Relaxed crystal structures

SrMg2Pt (Cmcm), relaxed in r2SCAN:
{"group": "Cmcm", "cell": {"a": 4.34, "b": 11.297, "c": 8.13}, "sites": [["Sr", "4c", 0, 0.0514, 0.25], ["Pt", "4c", 0, 0.7691, 0.25], ["Mg", "8f", 0, 0.3296, 0.0617]]}

Ca3Pt (Cmcm), relaxed in r2SCAN:
{"group": "Cmcm", "cell": {"a": 4.106, "b": 12.85, "c": 9.322}, "sites": [["Ca", "4c", 0, 0.0801, 0.25], ["Pt", "4c", 0, 0.7423, 0.25], ["Ca", "8f", 0, 0.3488, 0.0666]]}

Ca3Pt (Cmcm), relaxed in LDA:
{"group": "Cmcm", "cell": {"a": 4.027, "b": 12.274, "c": 9.065}, "sites": [["Ca", "4c", 0, 0.0772, 0.25], ["Pt", "4c", 0, 0.7434, 0.25], ["Ca", "8f", 0, 0.3496, 0.0649]]}

Sr3Pt (Cmcm), relaxed in r2SCAN:
{"group": "Cmcm", "cell": {"a": 4.302, "b": 14.167, "c": 10.048}, "sites": [["Sr", "4c", 0, 0.0864, 0.25], ["Pt", "4c", 0, 0.7397, 0.25], ["Sr", "8f", 0, 0.3476, 0.0706]]}

Ca2YPt (Cmcm), relaxed in r2SCAN:
{"group": "Cmcm", "cell": {"a": 3.964, "b": 12.562, "c": 9.605}, "sites": [["Y", "4c", 0, 0.0813, 0.25], ["Pt", "4c", 0, 0.7356, 0.25], ["Ca", "8f", 0, 0.3555, 0.0676]]}

Ca3Pt (Pnma), relaxed in r2SCAN:
{"group": "Pnma", "cell": {"a": 7.723, "b": 9.502, "c": 6.62}, "sites": [["Ca", "4c", 0.0419, 0.25, 0.8551], ["Ca", "8d", 0.1671, 0.0667, 0.3358], ["Pt", "4c", 0.8744, 0.25, 0.4568]]}

Ca3Pt (P6322), relaxed in r2SCAN:
{"group": "P6_322", "cell": {"a": 6.925, "c": 6.674}, "sites": [["Ca", "6g", 0.3397, 0, 0], ["Pt", "2c", "1/3", "2/3", 0.25]]}
